Relaxed crystal structures

K3NpF8 (I4/mmm), relaxed in r2SCAN:
{"group": "I4/mmm", "cell": {"a": 5.91, "c": 11.645}, "sites": [["K", "2a", 0, 0, 0], ["K", "4d", 0, 0.5, 0.25], ["Np", "2b", 0, 0, 0.5], ["F", "16m", 0.2144, 0.2144, 0.3919]]}

Na3NpF8 (I4/mmm), relaxed in r2SCAN:
{"group": "I4/mmm", "cell": {"a": 5.389, "c": 10.768}, "sites": [["Na", "2a", 0, 0, 0], ["Na", "4d", 0, 0.5, 0.25], ["Np", "2b", 0, 0, 0.5], ["F", "16m", 0.2333, 0.2333, 0.3825]]}

CaNpF6 (P21/m), relaxed in r2SCAN:
{"group": "P2_1/m", "cell": {"a": 6.491, "b": 6.975, "c": 4.473, "beta": 89.05}, "sites": [["Np", "2e", 0.3602, 0.25, 0.0624], ["Ca", "2e", 0.8702, 0.25, 0.4519], ["F", "2e", 0.5113, 0.25, 0.5965], ["F", "2e", 0.0376, 0.25, 0.9125], ["F", "4f", 0.1743, 0.0646, 0.3764], ["F", "4f", 0.6582, 0.0646, 0.123]]}

ScNpF8 (P422), relaxed in r2SCAN:
{"group": "P422", "cell": {"a": 4.944, "c": 4.794}, "sites": [["Np", "1a", 0, 0, 0], ["Sc", "1d", 0.5, 0.5, 0.5], ["F", "8p", 0.3135, 0.192, 0.2516]]}

PaNpF9 (P422), relaxed in r2SCAN:
{"group": "P422", "cell": {"a": 5.395, "c": 4.596}, "sites": [["Np", "1a", 0, 0, 0], ["Pa", "1d", 0.5, 0.5, 0.5], ["F", "8p", 0.3433, 0.1962, 0.2363], ["F", "1b", 0, 0, 0.5]]}

ThNpF9 (P422), relaxed in r2SCAN:
{"group": "P422", "cell": {"a": 5.45, "c": 4.63}, "sites": [["Th", "1a", 0, 0, 0], ["Np", "1d", 0.5, 0.5, 0.5], ["F", "8p", 0.3484, 0.2005, 0.242], ["F", "1b", 0, 0, 0.5]]}

UNpF9 (P422), relaxed in r2SCAN:
{"group": "P422", "cell": {"a": 5.38, "c": 4.58}, "sites": [["Np", "1a", 0, 0, 0], ["U", "1d", 0.5, 0.5, 0.5], ["F", "8p", 0.3444, 0.1969, 0.2371], ["F", "1b", 0, 0, 0.5]]}

ThUF9 (P422), relaxed in r2SCAN:
{"group": "P422", "cell": {"a": 5.45, "c": 4.654}, "sites": [["Th", "1a", 0, 0, 0], ["U", "1d", 0.5, 0.5, 0.5], ["F", "8p", 0.3487, 0.2001, 0.2401], ["F", "1b", 0, 0, 0.5]]}

MnNpF6 (P21/m), relaxed in r2SCAN:
{"group": "P2_1/m", "cell": {"a": 6.101, "b": 6.889, "c": 4.607, "beta": 90.84}, "sites": [["Np", "2e", 0.3569, 0.25, 0.0544], ["Mn", "2e", 0.8678, 0.25, 0.4714], ["F", "2e", 0.5318, 0.25, 0.612], ["F", "2e", 0.0282, 0.25, 0.8696], ["F", "4f", 0.1594, 0.0669, 0.3555], ["F", "4f", 0.6689, 0.0635, 0.1454]]}

SrNpF6 (P21/m), relaxed in r2SCAN:
{"group": "P2_1/m", "cell": {"a": 6.778, "b": 7.143, "c": 4.531, "beta": 87.3}, "sites": [["Np", "2e", 0.3657, 0.25, 0.062], ["Sr", "2e", 0.8686, 0.25, 0.4466], ["F", "2e", 0.5002, 0.25, 0.5954], ["F", "2e", 0.0569, 0.25, 0.9177], ["F", "4f", 0.1854, 0.0682, 0.3741], ["F", "4f", 0.6492, 0.0648, 0.1136]]}

KPaF6 (Cmme), relaxed in r2SCAN:
{"group": "Cmme", "cell": {"a": 8.029, "b": 11.684, "c": 5.722}, "sites": [["Pa", "4a", 0.25, 0, 0], ["K", "4g", 0, 0.25, 0.4567], ["F", "8m", 0, 0.0752, 0.1492], ["F", "16o", 0.3081, 0.1237, 0.2532]]}

NpZrF8 (I4122), relaxed in r2SCAN:
{"group": "I4_122", "cell": {"a": 7.113, "c": 9.794}, "sites": [["Zr", "4a", 0, 0, 0], ["Np", "4b", 0, 0, 0.5], ["F", "8f", 0.9365, 0.25, 0.125], ["F", "8f", 0.5569, 0.25, 0.125], ["F", "16g", 0.2364, 0.0598, 0.1193]]}

CdNpF6 (P21/m), relaxed in r2SCAN:
{"group": "P2_1/m", "cell": {"a": 6.396, "b": 6.95, "c": 4.513, "beta": 89.68}, "sites": [["Np", "2e", 0.3594, 0.25, 0.0595], ["Cd", "2e", 0.8685, 0.25, 0.4598], ["F", "2e", 0.5139, 0.25, 0.5988], ["F", "2e", 0.0362, 0.25, 0.9026], ["F", "4f", 0.1717, 0.0644, 0.3712], ["F", "4f", 0.6604, 0.0644, 0.1277]]}
